Relaxed point defects in Co7Pt (Fm-3m)

Each is one defect in a periodic cell, named by the atoms that it adds and removes. Nearby atoms may have rearranged, and its site needn't be the most stable one. Unless it was free, the lattice is the bulk crystal's, which may come from another functional.

Cu in place of one Co atom (Co55CuPt8, net moment 107.1 μB), relaxed in r2SCAN:
64
Lattice="7.1815 0 -7.1815 -7.1815 -7.1815 0 0 7.1815 -7.1815" pbc="T T T"
Co 3.592 1.797 -12.566
Co 1.797 3.592 -12.566
Co 5.384 3.59 -12.566
Co 3.59 5.384 -12.566
Pt 0 0 -10.779
Co 1.797 1.797 -10.771
Co 5.384 1.797 -10.773
Pt 3.591 3.591 -10.772
Co 1.797 5.384 -10.773
Co 5.384 5.384 -10.771
Co 0 -1.796 -8.977
Co -1.796 0 -8.977
Co 1.796 0 -8.977
Co 0 1.796 -8.977
Co 3.59 1.797 -8.979
Co 1.797 3.59 -8.979
Co 5.384 3.592 -8.979
Co 3.592 5.384 -8.979
Pt 0 -3.597 -7.182
Co -1.796 -1.796 -7.182
Co 1.796 -1.796 -7.182
Pt -3.597 0 -7.182
Co 0 0 -7.182
Pt 3.597 0 -7.182
Co -1.796 1.796 -7.182
Co 1.796 1.796 -7.182
Co 5.366 1.816 -7.182
Pt 0 3.597 -7.182
Co 3.591 3.591 -7.182
Co 1.816 5.366 -7.182
Co -3.592 -5.384 -5.384
Co 0 -5.366 -5.366
Co -5.384 -3.592 -5.384
Co -1.797 -3.59 -5.384
Co -3.59 -1.797 -5.384
Co 0 -1.796 -5.386
Co -5.366 0 -5.366
Co -1.796 0 -5.386
Co 1.796 0 -5.386
Co 5.366 0 -5.366
Co 0 1.796 -5.386
Co 0 5.366 -5.366
Co -5.384 -5.384 -3.592
Co -1.797 -5.384 -3.59
Pt -3.591 -3.591 -3.591
Co 0 -3.591 -3.591
Co -5.384 -1.797 -3.59
Co -1.797 -1.797 -3.592
Co -3.591 0 -3.591
Pt 0 0 -3.584
Co 3.591 0 -3.591
Co 0 3.591 -3.591
Co -3.59 -5.384 -1.797
Co -5.384 -3.59 -1.797
Co -1.797 -3.592 -1.797
Co -3.592 -1.797 -1.797
Co 0 -1.816 -1.816
Co -1.816 0 -1.816
Co 1.816 0 -1.816
Co 0 1.816 -1.816
Co -5.366 -5.366 0
Co -3.591 -3.591 0
Co -1.816 -1.816 0
Cu 0 0 0

Cu in place of one Pt atom (Co56CuPt7, net moment 108.5 μB), relaxed in r2SCAN:
64
Lattice="7.1815 0 -7.1815 -7.1815 -7.1815 0 0 7.1815 -7.1815" pbc="T T T"
Co 1.796 1.796 -14.36
Co 5.386 5.386 -14.36
Co 3.591 3.591 -14.35
Co 1.796 0.003 -12.567
Co 0.003 1.796 -12.567
Co 7.179 5.386 -12.567
Co 5.386 7.179 -12.567
Co 3.591 1.817 -12.546
Co 1.817 3.591 -12.546
Co 5.364 3.591 -12.546
Co 3.591 5.364 -12.546
Pt 0 0 -10.772
Co 3.591 0.013 -10.772
Co 1.817 1.817 -10.772
Co 5.364 1.817 -10.772
Co 0.013 3.591 -10.772
Cu 3.591 3.591 -10.772
Co 7.168 3.591 -10.772
Co 1.817 5.364 -10.772
Co 5.364 5.364 -10.772
Co 3.591 7.168 -10.772
Co -0.003 -1.796 -8.977
Co -1.796 -0.003 -8.977
Co 1.796 0.003 -8.977
Co 5.386 0.003 -8.977
Co 0.003 1.796 -8.977
Co 3.591 1.817 -8.999
Co 7.179 1.796 -8.977
Co 1.817 3.591 -8.999
Co 5.364 3.591 -8.999
Co 0.003 5.386 -8.977
Co 3.591 5.364 -8.999
Co 1.796 7.179 -8.977
Pt 0 -3.591 -7.182
Co -1.796 -1.796 -7.184
Co 1.796 -1.796 -7.179
Pt -3.591 0 -7.182
Co 0 0 -7.182
Pt 3.591 0 -7.182
Co -1.796 1.796 -7.179
Co 1.796 1.796 -7.184
Co 5.386 1.796 -7.184
Pt 0 3.591 -7.182
Co 3.591 3.591 -7.195
Co 1.796 5.386 -7.184
Co -1.795 -3.591 -5.386
Co -3.591 -1.795 -5.386
Co 0.003 -1.796 -5.386
Co -1.796 0.003 -5.386
Co 1.796 -0.003 -5.386
Co -0.003 1.796 -5.386
Co 3.591 1.795 -5.386
Co 1.795 3.591 -5.386
Co -1.795 -5.386 -3.591
Pt -3.591 -3.591 -3.591
Co -5.386 -1.795 -3.591
Co -1.795 -1.795 -3.591
Pt 0 0 -3.591
Co 1.795 1.795 -3.591
Co -3.591 -5.386 -1.795
Co -5.386 -3.591 -1.795
Co -1.795 -3.591 -1.795
Co -3.591 -1.795 -1.795
Co 0 0 0

Au in place of one Co atom (AuCo55Pt8, net moment 107 μB), relaxed in r2SCAN:
64
Lattice="7.1815 0 -7.1815 -7.1815 -7.1815 0 0 7.1815 -7.1815" pbc="T T T"
Co 3.595 1.799 -12.564
Co 1.799 3.595 -12.564
Co 5.382 3.587 -12.564
Co 3.587 5.382 -12.564
Pt 0 0 -10.778
Co 1.799 1.799 -10.768
Co 5.382 1.799 -10.776
Pt 3.591 3.591 -10.772
Co 1.799 5.382 -10.776
Co 5.382 5.382 -10.768
Co 0 -1.796 -8.977
Co -1.796 0 -8.977
Co 1.796 0 -8.977
Co 0 1.796 -8.977
Co 3.587 1.799 -8.981
Co 1.799 3.587 -8.981
Co 5.382 3.595 -8.981
Co 3.595 5.382 -8.981
Pt 0 -3.596 -7.182
Co -1.796 -1.796 -7.182
Co 1.796 -1.796 -7.182
Pt -3.596 0 -7.182
Co 0 0 -7.182
Pt 3.596 0 -7.182
Co -1.796 1.796 -7.182
Co 1.796 1.796 -7.182
Co 5.322 1.859 -7.182
Pt 0 3.596 -7.182
Co 3.591 3.591 -7.182
Co 1.859 5.322 -7.182
Co -3.595 -5.382 -5.382
Co -5.382 -3.595 -5.382
Co -1.799 -3.587 -5.382
Co -3.587 -1.799 -5.382
Co 0 -1.796 -5.386
Co -1.796 0 -5.386
Co 1.796 0 -5.386
Co 0 1.796 -5.386
Co 0 -5.322 -5.322
Co -5.322 0 -5.322
Co 5.322 0 -5.322
Co 0 5.322 -5.322
Co -5.382 -5.382 -3.595
Co -1.799 -5.382 -3.587
Pt -3.591 -3.591 -3.591
Co 0 -3.591 -3.591
Co -5.382 -1.799 -3.587
Co -1.799 -1.799 -3.595
Co -3.591 0 -3.591
Pt 0 0 -3.585
Co 3.591 0 -3.591
Co 0 3.591 -3.591
Co 0 -1.859 -1.859
Co -1.859 0 -1.859
Co 1.859 0 -1.859
Co 0 1.859 -1.859
Co -3.587 -5.382 -1.799
Co -5.382 -3.587 -1.799
Co -1.799 -3.595 -1.799
Co -3.595 -1.799 -1.799
Co -5.322 -5.322 0
Co -3.591 -3.591 0
Co -1.859 -1.859 0
Au 0 0 0

Au in place of one Pt atom (AuCo56Pt7, net moment 108.4 μB), relaxed in r2SCAN:
64
Lattice="7.1815 0 -7.1815 -7.1815 -7.1815 0 0 7.1815 -7.1815" pbc="T T T"
Co 3.594 3.592 -14.353
Co -1.789 0.003 -12.569
Co 0.004 1.795 -12.569
Co -1.779 -1.78 -10.771
Pt 0.004 0.001 -10.771
Co 3.594 0.01 -10.771
Co -1.791 1.797 -10.771
Co 1.784 1.784 -10.771
Co 0.01 3.592 -10.771
Au 3.594 3.593 -10.771
Co 7.178 3.593 -10.771
Co 3.594 7.175 -10.771
Co -1.779 -3.589 -8.962
Co -3.588 -1.78 -8.961
Co 0.005 -1.791 -8.973
Co -5.385 0.003 -8.973
Co -1.789 0.003 -8.973
Co 1.796 0.002 -8.972
Co -3.586 1.798 -8.975
Co 0.004 1.795 -8.972
Co 3.594 1.783 -8.963
Co -1.79 3.593 -8.974
Co 1.784 3.592 -8.963
Co 0.004 5.391 -8.973
Co -1.788 -5.387 -7.18
Pt 0.004 -3.588 -7.181
Co -5.385 -1.79 -7.18
Co -1.789 -1.79 -7.18
Co 1.796 -1.79 -7.18
Co -7.179 0.002 -7.181
Pt -3.586 0.002 -7.18
Co 0.003 0.002 -7.18
Pt 3.595 0.003 -7.179
Co -5.385 1.795 -7.18
Co -1.788 1.795 -7.18
Co 1.797 1.795 -7.179
Pt 0.005 3.593 -7.179
Co 3.594 3.593 -7.189
Co -1.789 5.391 -7.18
Co -3.586 -5.383 -5.384
Co -5.381 -3.588 -5.384
Co -1.79 -3.588 -5.385
Co 1.784 -3.589 -5.398
Co -7.177 -1.791 -5.387
Co -3.586 -1.793 -5.385
Co 0.004 -1.79 -5.388
Co 3.594 -1.78 -5.4
Co -5.385 0.002 -5.388
Co -1.788 0.002 -5.388
Co 1.797 0.003 -5.387
Co -3.588 1.783 -5.399
Co 0.005 1.795 -5.387
Co -1.779 3.593 -5.4
Co -5.381 -5.383 -3.589
Pt -3.585 -3.588 -3.589
Co -5.382 -1.793 -3.589
Co -1.79 -1.792 -3.589
Co 1.784 -1.781 -3.59
Pt 0.005 0.004 -3.589
Co -1.779 1.782 -3.59
Co -7.177 -5.386 -1.791
Co -5.381 -3.588 -1.794
Co -3.586 -1.792 -1.793
Co -1.789 0.003 -1.791

Ge in place of one Co atom (Co55GePt8, net moment 106.7 μB), relaxed in r2SCAN:
64
Lattice="7.1815 0 -7.1815 -7.1815 -7.1815 0 0 7.1815 -7.1815" pbc="T T T"
Co 3.589 1.798 -12.565
Co 1.798 3.589 -12.565
Co 5.383 3.593 -12.565
Co 3.593 5.383 -12.565
Pt 0 0 -10.774
Co 1.798 1.798 -10.774
Co 5.383 1.798 -10.77
Pt 3.591 3.591 -10.772
Co 1.798 5.383 -10.77
Co 5.383 5.383 -10.774
Co 0 -1.795 -8.976
Co -1.795 0 -8.976
Co 1.795 0 -8.976
Co 0 1.795 -8.976
Co 3.593 1.798 -8.98
Co 1.798 3.593 -8.98
Co 5.383 3.589 -8.98
Co 3.589 5.383 -8.98
Pt 0 -3.593 -7.182
Co -1.795 -1.795 -7.182
Co 1.795 -1.795 -7.182
Pt -3.593 0 -7.182
Co 0 0 -7.182
Pt 3.593 0 -7.182
Co -1.795 1.795 -7.182
Co 1.795 1.795 -7.182
Co 5.344 1.838 -7.182
Pt 0 3.593 -7.182
Co 3.591 3.591 -7.182
Co 1.838 5.344 -7.182
Co -3.589 -5.383 -5.383
Co -5.383 -3.589 -5.383
Co -1.798 -3.593 -5.383
Co -3.593 -1.798 -5.383
Co 0 -1.795 -5.387
Co -1.795 0 -5.387
Co 1.795 0 -5.387
Co 0 1.795 -5.387
Co 0 -5.344 -5.344
Co -5.344 0 -5.344
Co 5.344 0 -5.344
Co 0 5.344 -5.344
Co -5.383 -5.383 -3.589
Co -1.798 -5.383 -3.593
Pt -3.591 -3.591 -3.591
Co 0 -3.591 -3.591
Co -5.383 -1.798 -3.593
Co -1.798 -1.798 -3.589
Co -3.591 0 -3.591
Pt 0 0 -3.589
Co 3.591 0 -3.591
Co 0 3.591 -3.591
Co -3.593 -5.383 -1.798
Co -5.383 -3.593 -1.798
Co -1.798 -3.589 -1.798
Co -3.589 -1.798 -1.798
Co 0 -1.838 -1.838
Co -1.838 0 -1.838
Co 1.838 0 -1.838
Co 0 1.838 -1.838
Co -5.344 -5.344 0
Co -3.591 -3.591 0
Co -1.838 -1.838 0
Ge 0 0 0

Ge in place of one Pt atom (Co56GePt7, net moment 108 μB), relaxed in r2SCAN:
64
Lattice="7.1815 0 -7.1815 -7.1815 -7.1815 0 0 7.1815 -7.1815" pbc="T T T"
Co 1.795 1.795 -14.359
Co 5.387 5.387 -14.359
Co 1.795 0.004 -12.568
Co 0.004 1.795 -12.568
Co 3.591 1.801 -12.562
Co 1.801 3.591 -12.562
Co 5.38 3.591 -12.562
Co 3.591 5.38 -12.562
Co 7.178 5.387 -12.568
Co 5.387 7.178 -12.568
Pt 0 0 -10.772
Co 1.801 1.801 -10.772
Co 5.38 1.801 -10.772
Ge 3.591 3.591 -10.772
Co 1.801 5.38 -10.772
Co 5.38 5.38 -10.772
Co -0.004 -1.795 -8.976
Co -1.795 -0.004 -8.976
Co 1.795 0.004 -8.976
Co 5.387 0.004 -8.976
Co 0.004 1.795 -8.976
Co 3.591 1.801 -8.983
Co 7.178 1.795 -8.976
Co 1.801 3.591 -8.983
Co 5.38 3.591 -8.983
Co 0.004 5.387 -8.976
Co 3.591 5.38 -8.983
Co 1.795 7.178 -8.976
Co -3.591 -3.591 -7.18
Pt 0 -3.591 -7.182
Co -1.795 -1.795 -7.186
Co 1.795 -1.795 -7.178
Pt -3.591 0 -7.182
Co 0 0 -7.182
Pt 3.591 0 -7.182
Co -1.795 1.795 -7.178
Co 1.795 1.795 -7.186
Co 5.387 1.795 -7.186
Pt 0 3.591 -7.182
Co 1.795 5.387 -7.186
Co -1.795 -3.591 -5.386
Co -3.591 -1.795 -5.386
Co 0.004 -1.795 -5.387
Co -1.795 0.004 -5.387
Co 1.795 -0.004 -5.387
Co -0.004 1.795 -5.387
Co 3.591 1.795 -5.386
Co 1.795 3.591 -5.386
Co -3.591 -7.18 -3.591
Co -1.795 -5.386 -3.591
Co -7.18 -3.591 -3.591
Pt -3.591 -3.591 -3.591
Co -0.001 -3.591 -3.591
Co -5.386 -1.795 -3.591
Co -1.795 -1.795 -3.591
Co -3.591 -0.001 -3.591
Pt 0 0 -3.591
Co 1.795 1.795 -3.591
Co -3.591 -5.386 -1.795
Co -5.386 -3.591 -1.795
Co -1.795 -3.591 -1.795
Co -3.591 -1.795 -1.795
Co -3.591 -3.591 -0.001
Co 0 0 0

Nb in place of one Co atom (Co55NbPt8, net moment 104.8 μB), relaxed in r2SCAN:
64
Lattice="7.1815 0 -7.1815 -7.1815 -7.1815 0 0 7.1815 -7.1815" pbc="T T T"
Co 0.004 -1.778 -12.578
Nb 0.004 1.798 -12.566
Co 3.555 1.798 -12.566
Co 3.595 5.388 -12.566
Co 5.343 7.129 -12.559
Co 0.004 -3.586 -10.769
Co -1.794 -1.797 -10.767
Co -3.586 -0.002 -10.767
Pt 3.598 3.597 -10.767
Co 1.806 5.391 -10.768
Pt 0.004 -0.03 -10.738
Co -1.839 1.79 -10.716
Co 1.847 1.79 -10.715
Co 0.004 3.649 -10.714
Co 0.004 -5.396 -8.96
Co -1.794 -3.585 -8.979
Co -3.579 -1.793 -8.976
Co 0.004 -1.793 -8.975
Co 3.587 -1.793 -8.975
Co -5.375 -0.001 -8.978
Co -1.794 -0.002 -8.972
Co 1.802 -0.002 -8.972
Co 5.383 -0.001 -8.978
Co -3.587 1.797 -8.976
Co 0.004 1.809 -8.991
Co 3.595 1.797 -8.976
Co 1.806 3.595 -8.973
Co 0.004 5.388 -8.975
Co -3.586 -3.585 -7.184
Pt 0.004 -3.556 -7.213
Co -5.375 -1.795 -7.183
Co -1.794 -1.79 -7.184
Co 1.802 -1.789 -7.184
Co 5.383 -1.795 -7.183
Pt -3.583 -0.002 -7.184
Co 0.004 0 -7.182
Pt 3.591 -0.001 -7.183
Co -1.795 1.799 -7.178
Co 1.802 1.799 -7.178
Co 5.343 1.805 -7.235
Pt 0.004 3.593 -7.181
Co 0.004 7.129 -7.235
Co -3.546 -5.384 -5.385
Co -5.379 -3.591 -5.386
Co -1.839 -3.533 -5.392
Co 1.847 -3.533 -5.392
Co -3.587 -1.793 -5.385
Co 0.004 -1.809 -5.373
Co -5.335 -0.053 -5.377
Co -1.795 0.004 -5.383
Co 1.802 0.004 -5.383
Co 0.004 1.798 -5.385
Co -1.795 3.591 -5.386
Co -5.379 -5.386 -3.592
Pt -3.59 -3.585 -3.586
Co -5.38 -1.797 -3.586
Co -1.799 -1.791 -3.587
Co -3.588 -0.002 -3.585
Pt 0.004 0.002 -3.589
Co -1.795 1.796 -3.592
Co -5.38 -3.585 -1.798
Co -1.799 -3.586 -1.792
Co -5.335 -5.376 -0.054
Co -3.588 -3.585 -0.003

Nb in place of one Pt atom (Co56NbPt7, net moment 106.3 μB), relaxed in r2SCAN:
64
Lattice="7.1815 0 -7.1815 -7.1815 -7.1815 0 0 7.1815 -7.1815" pbc="T T T"
Co 1.791 1.791 -14.358
Co 5.39 5.39 -14.358
Co 3.591 3.591 -14.34
Co 1.791 0.005 -12.572
Co 0.005 1.791 -12.572
Co 7.177 5.39 -12.572
Co 5.39 7.177 -12.572
Co -1.782 -1.782 -10.772
Pt 0 0 -10.772
Co 3.591 0.023 -10.772
Co 1.782 1.782 -10.772
Co 0.023 3.591 -10.772
Nb 3.591 3.591 -10.772
Co 7.159 3.591 -10.772
Co 3.591 7.159 -10.772
Co -1.782 -3.591 -8.964
Co -3.591 -1.782 -8.964
Co -0.005 -1.791 -8.973
Co -1.791 -0.005 -8.973
Co 1.791 0.005 -8.973
Co 5.39 0.005 -8.973
Co 0.005 1.791 -8.973
Co 3.591 1.782 -8.964
Co 7.177 1.791 -8.973
Co 1.782 3.591 -8.964
Co 0.005 5.39 -8.973
Co 1.791 7.177 -8.973
Pt 0 -3.591 -7.182
Co -1.791 -1.791 -7.187
Co 1.791 -1.791 -7.177
Pt -3.591 0 -7.182
Co 0 0 -7.182
Pt 3.591 0 -7.182
Co -1.791 1.791 -7.177
Co 1.791 1.791 -7.187
Co 5.39 1.791 -7.187
Pt 0 3.591 -7.182
Co 3.591 3.591 -7.204
Co 1.791 5.39 -7.187
Co -1.796 -3.591 -5.386
Co 1.782 -3.591 -5.399
Co -3.591 -1.796 -5.386
Co 0.005 -1.791 -5.39
Co 3.591 -1.782 -5.399
Co -1.791 0.005 -5.39
Co 1.791 -0.005 -5.39
Co -3.591 1.782 -5.399
Co -0.005 1.791 -5.39
Co 3.591 1.796 -5.386
Co -1.782 3.591 -5.399
Co 1.796 3.591 -5.386
Co -1.796 -5.386 -3.591
Pt -3.591 -3.591 -3.591
Co -5.386 -1.796 -3.591
Co -1.796 -1.796 -3.591
Co 1.782 -1.782 -3.591
Pt 0 0 -3.591
Co -1.782 1.782 -3.591
Co 1.796 1.796 -3.591
Co -3.591 -5.386 -1.796
Co -5.386 -3.591 -1.796
Co -1.796 -3.591 -1.796
Co -3.591 -1.796 -1.796
Co 0 0 0

P in place of one Co atom (Co55PPt8, net moment 106.6 μB), relaxed in r2SCAN:
64
Lattice="7.1815 0 -7.1815 -7.1815 -7.1815 0 0 7.1815 -7.1815" pbc="T T T"
Co 3.587 1.797 -12.566
Co 1.797 3.587 -12.566
Co 5.385 3.595 -12.566
Co 3.595 5.385 -12.566
Pt 0 0 -10.766
Co 1.797 1.797 -10.776
Co 5.385 1.797 -10.768
Pt 3.591 3.591 -10.772
Co 1.797 5.385 -10.768
Co 5.385 5.385 -10.776
Co 0 -1.796 -8.978
Co -1.796 0 -8.978
Co 1.796 0 -8.978
Co 0 1.796 -8.978
Co 3.595 1.797 -8.978
Co 1.797 3.595 -8.978
Co 5.385 3.587 -8.978
Co 3.587 5.385 -8.978
Pt 0 -3.585 -7.182
Co -1.796 -1.796 -7.182
Co 1.796 -1.796 -7.182
Pt -3.585 0 -7.182
Co 0 0 -7.182
Pt 3.585 0 -7.182
Co -1.796 1.796 -7.182
Co 1.796 1.796 -7.182
Co 5.37 1.811 -7.182
Pt 0 3.585 -7.182
Co 3.591 3.591 -7.182
Co 1.811 5.37 -7.182
Co -3.587 -5.385 -5.385
Co 0 -5.37 -5.37
Co -5.385 -3.587 -5.385
Co -1.797 -3.595 -5.385
Co -3.595 -1.797 -5.385
Co 0 -1.796 -5.385
Co -5.37 0 -5.37
Co -1.796 0 -5.385
Co 1.796 0 -5.385
Co 5.37 0 -5.37
Co 0 1.796 -5.385
Co 0 5.37 -5.37
Co -5.385 -5.385 -3.587
Co -1.797 -5.385 -3.595
Pt -3.591 -3.591 -3.591
Co 0 -3.591 -3.591
Co -5.385 -1.797 -3.595
Co -1.797 -1.797 -3.587
Co -3.591 0 -3.591
Pt 0 0 -3.597
Co 3.591 0 -3.591
Co 0 3.591 -3.591
Co -3.595 -5.385 -1.797
Co -5.385 -3.595 -1.797
Co -1.797 -3.587 -1.797
Co -3.587 -1.797 -1.797
Co 0 -1.811 -1.811
Co -1.811 0 -1.811
Co 1.811 0 -1.811
Co 0 1.811 -1.811
Co -5.37 -5.37 0
Co -3.591 -3.591 0
Co -1.811 -1.811 0
P 0 0 0

P in place of one Pt atom (Co56PPt7, net moment 107.9 μB), relaxed in r2SCAN:
64
Lattice="7.1815 0 -7.1815 -7.1815 -7.1815 0 0 7.1815 -7.1815" pbc="T T T"
Co 1.802 1.8 -14.354
Co 5.388 5.386 -14.355
Co 1.802 0.009 -12.564
Co 0.011 1.8 -12.564
Co 7.178 5.386 -12.564
Co 5.388 7.177 -12.564
Co 3.595 1.824 -12.54
Co 1.826 3.593 -12.54
Co 5.363 3.593 -12.539
Co 3.595 5.362 -12.54
Pt 0.004 0.002 -10.771
Co -1.791 1.797 -10.771
Co 1.826 1.824 -10.771
Co 5.363 1.824 -10.771
P 3.596 3.594 -10.77
Co 1.826 5.362 -10.771
Co 5.364 5.362 -10.771
Co -0.003 -1.795 -8.978
Co -1.794 -0.005 -8.978
Co 1.802 0.009 -8.978
Co 5.388 0.009 -8.978
Co -3.587 1.797 -8.975
Co 0.011 1.8 -8.978
Co 3.595 1.824 -9.002
Co 7.178 1.8 -8.978
Co -1.791 3.593 -8.975
Co 1.826 3.593 -9.002
Co 5.363 3.593 -9.002
Co 0.011 5.386 -8.978
Co 3.595 5.362 -9.002
Co 1.802 7.176 -8.978
Co -3.587 -3.589 -7.172
Pt 0.004 -3.589 -7.18
Co -1.794 -1.795 -7.187
Co 1.802 -1.796 -7.173
Co -7.177 0.002 -7.18
Pt -3.587 0.002 -7.18
Co 0.004 0.002 -7.18
Pt 3.594 0.002 -7.18
Co -1.794 1.8 -7.173
Co 1.802 1.8 -7.187
Co 5.388 1.8 -7.187
Pt 0.004 3.593 -7.18
Co 1.802 5.386 -7.187
Co -3.587 -5.384 -5.385
Co -5.383 -3.589 -5.385
Co -1.791 -3.589 -5.385
Co -3.587 -1.793 -5.385
Co 0.011 -1.796 -5.382
Co -1.794 0.009 -5.382
Co 1.802 -0.005 -5.382
Co -0.003 1.8 -5.382
Co -3.587 -7.171 -3.589
Co -5.383 -5.385 -3.589
Co -7.17 -3.589 -3.589
Pt -3.587 -3.589 -3.589
Co -0.004 -3.589 -3.589
Co -5.383 -1.793 -3.589
Co -1.791 -1.793 -3.589
Co -3.587 -0.006 -3.589
Pt 0.004 0.002 -3.589
Co -5.383 -3.589 -1.793
Co -3.587 -1.793 -1.794
Co -3.587 -3.589 -0.007

Mo in place of one Co atom (Co55MoPt8, net moment 104.9 μB), relaxed in r2SCAN:
64
Lattice="7.1815 0 -7.1815 -7.1815 -7.1815 0 0 7.1815 -7.1815" pbc="T T T"
Mo 0.004 1.798 -12.566
Co 3.576 1.797 -12.566
Co 3.595 5.388 -12.566
Co 5.36 7.153 -12.563
Co 0.004 -3.585 -10.768
Co -1.794 -1.795 -10.767
Co -3.587 0 -10.768
Pt 3.598 3.596 -10.768
Co 1.804 5.389 -10.77
Pt 0.004 -0.02 -10.748
Co -1.822 1.794 -10.74
Co 1.831 1.793 -10.74
Co 0.004 3.629 -10.735
Co -1.794 -3.585 -8.978
Co -3.583 -1.793 -8.976
Co 0.004 -1.793 -8.975
Co 3.591 -1.793 -8.975
Co -5.378 0.001 -8.977
Co -1.794 -0.001 -8.973
Co 1.802 -0.001 -8.973
Co 5.386 0.001 -8.976
Co -3.587 1.797 -8.976
Co 0.004 1.804 -8.981
Co 3.595 1.797 -8.976
Co 1.804 3.594 -8.974
Co 0.004 5.388 -8.975
Co -3.587 -3.586 -7.183
Pt 0.004 -3.566 -7.203
Co -5.378 -1.794 -7.181
Co -1.794 -1.791 -7.183
Co 1.802 -1.791 -7.183
Co 5.385 -1.794 -7.181
Pt -3.584 -0.001 -7.184
Co 0.004 -0.001 -7.183
Pt 3.591 -0.001 -7.183
Co -1.793 1.799 -7.179
Co 1.801 1.798 -7.179
Co 5.36 1.801 -7.211
Pt 0.004 3.593 -7.181
Co 0.004 7.149 -7.215
Co -3.569 -5.384 -5.385
Co -5.381 -3.59 -5.386
Co -1.822 -3.558 -5.389
Co 1.831 -3.557 -5.389
Co -7.178 -1.788 -5.391
Co -3.587 -1.793 -5.385
Co 0.004 -1.798 -5.379
Co -5.351 -0.029 -5.381
Co -1.793 0.003 -5.384
Co 1.801 0.003 -5.384
Co 0.004 1.798 -5.385
Co -1.793 3.592 -5.386
Co -5.381 -5.385 -3.591
Pt -3.59 -3.585 -3.586
Co -5.38 -1.795 -3.586
Co -1.796 -1.792 -3.589
Co -3.587 0 -3.587
Pt 0.004 0.001 -3.589
Co -1.793 1.797 -3.591
Co -7.178 -5.39 -1.789
Co -5.38 -3.585 -1.796
Co -1.796 -3.588 -1.793
Co -5.351 -5.38 -0.03
Co -3.587 -3.586 -0.001

Mo in place of one Pt atom (Co56MoPt7, net moment 106.6 μB), relaxed in r2SCAN:
64
Lattice="7.1815 0 -7.1815 -7.1815 -7.1815 0 0 7.1815 -7.1815" pbc="T T T"
Co 1.794 1.794 -14.36
Co 3.591 3.591 -14.351
Co 5.388 5.388 -14.36
Co 1.794 0.003 -12.569
Co 0.003 1.794 -12.569
Co 3.591 1.797 -12.566
Co 1.797 3.591 -12.566
Co 5.384 3.591 -12.566
Co 3.591 5.384 -12.566
Co 7.179 5.388 -12.569
Co 5.388 7.179 -12.569
Pt 0 0 -10.772
Co 3.591 0.012 -10.772
Co 1.797 1.797 -10.772
Co 5.384 1.797 -10.772
Co 0.012 3.591 -10.772
Mo 3.591 3.591 -10.772
Co 7.17 3.591 -10.772
Co 1.797 5.384 -10.772
Co 5.384 5.384 -10.772
Co 3.591 7.17 -10.772
Co -0.003 -1.794 -8.975
Co -1.794 -0.003 -8.975
Co 1.794 0.003 -8.975
Co 5.388 0.003 -8.975
Co 0.003 1.794 -8.975
Co 3.591 1.797 -8.979
Co 7.179 1.794 -8.975
Co 1.797 3.591 -8.979
Co 5.384 3.591 -8.979
Co 0.003 5.388 -8.975
Co 3.591 5.384 -8.979
Co 1.794 7.179 -8.975
Pt 0 -3.591 -7.182
Co -1.794 -1.794 -7.184
Co 1.794 -1.794 -7.179
Pt -3.591 0 -7.182
Co 0 0 -7.182
Pt 3.591 0 -7.182
Co -1.794 1.794 -7.179
Co 1.794 1.794 -7.184
Co 5.388 1.794 -7.184
Pt 0 3.591 -7.182
Co 3.591 3.591 -7.193
Co 1.794 5.388 -7.184
Co -1.795 -3.591 -5.386
Co -3.591 -1.795 -5.386
Co 0.003 -1.794 -5.388
Co -1.794 0.003 -5.388
Co 1.794 -0.003 -5.388
Co -0.003 1.794 -5.388
Co 3.591 1.795 -5.386
Co 1.795 3.591 -5.386
Co -1.795 -5.386 -3.591
Pt -3.591 -3.591 -3.591
Co -5.386 -1.795 -3.591
Co -1.795 -1.795 -3.591
Pt 0 0 -3.591
Co 1.795 1.795 -3.591
Co -3.591 -5.386 -1.795
Co -5.386 -3.591 -1.795
Co -1.795 -3.591 -1.795
Co -3.591 -1.795 -1.795
Co 0 0 0

Ni in place of one Co atom (Co55NiPt8, net moment 107.9 μB), relaxed in r2SCAN:
64
Lattice="7.1815 0 -7.1815 -7.1815 -7.1815 0 0 7.1815 -7.1815" pbc="T T T"
Pt 0 0 -10.774
Co 1.796 1.796 -10.773
Pt 3.591 3.591 -10.772
Co 5.386 5.386 -10.773
Co 0 -1.797 -8.979
Co -1.797 0 -8.979
Co 1.797 0 -8.979
Co 0 1.797 -8.979
Co 3.591 1.796 -8.977
Co 1.796 3.591 -8.977
Co 5.386 3.59 -8.977
Co 3.59 5.386 -8.977
Pt 0 -3.593 -7.182
Co -1.797 -1.797 -7.182
Co 1.797 -1.797 -7.182
Pt -3.593 0 -7.182
Co 0 0 -7.182
Pt 3.593 0 -7.182
Co -1.797 1.797 -7.182
Co 1.797 1.797 -7.182
Co 5.382 1.799 -7.182
Pt 0 3.593 -7.182
Co 3.591 3.591 -7.182
Co 1.799 5.382 -7.182
Co 0 -5.382 -5.382
Co -1.796 -3.591 -5.386
Co 1.796 -3.591 -5.386
Co -3.591 -1.796 -5.386
Co 0 -1.797 -5.384
Co 3.591 -1.796 -5.386
Co -5.382 0 -5.382
Co -1.797 0 -5.384
Co 1.797 0 -5.384
Co 5.382 0 -5.382
Co -3.591 1.796 -5.386
Co 0 1.797 -5.384
Co 3.591 1.796 -5.386
Co -1.796 3.591 -5.386
Co 1.796 3.591 -5.386
Co 0 5.382 -5.382
Co -1.796 -5.386 -3.591
Pt -3.591 -3.591 -3.591
Co 0 -3.591 -3.591
Co -5.386 -1.796 -3.591
Co -1.796 -1.796 -3.59
Co 1.796 -1.796 -3.59
Co -3.591 0 -3.591
Pt 0 0 -3.589
Co 3.591 0 -3.591
Co -1.796 1.796 -3.59
Co 1.796 1.796 -3.59
Co 0 3.591 -3.591
Co -3.591 -5.386 -1.796
Co -5.386 -3.591 -1.796
Co -1.796 -3.59 -1.796
Co -3.59 -1.796 -1.796
Co 0 -1.799 -1.799
Co -1.799 0 -1.799
Co 1.799 0 -1.799
Co 0 1.799 -1.799
Co -5.382 -5.382 0
Co -3.591 -3.591 0
Co -1.799 -1.799 0
Ni 0 0 0
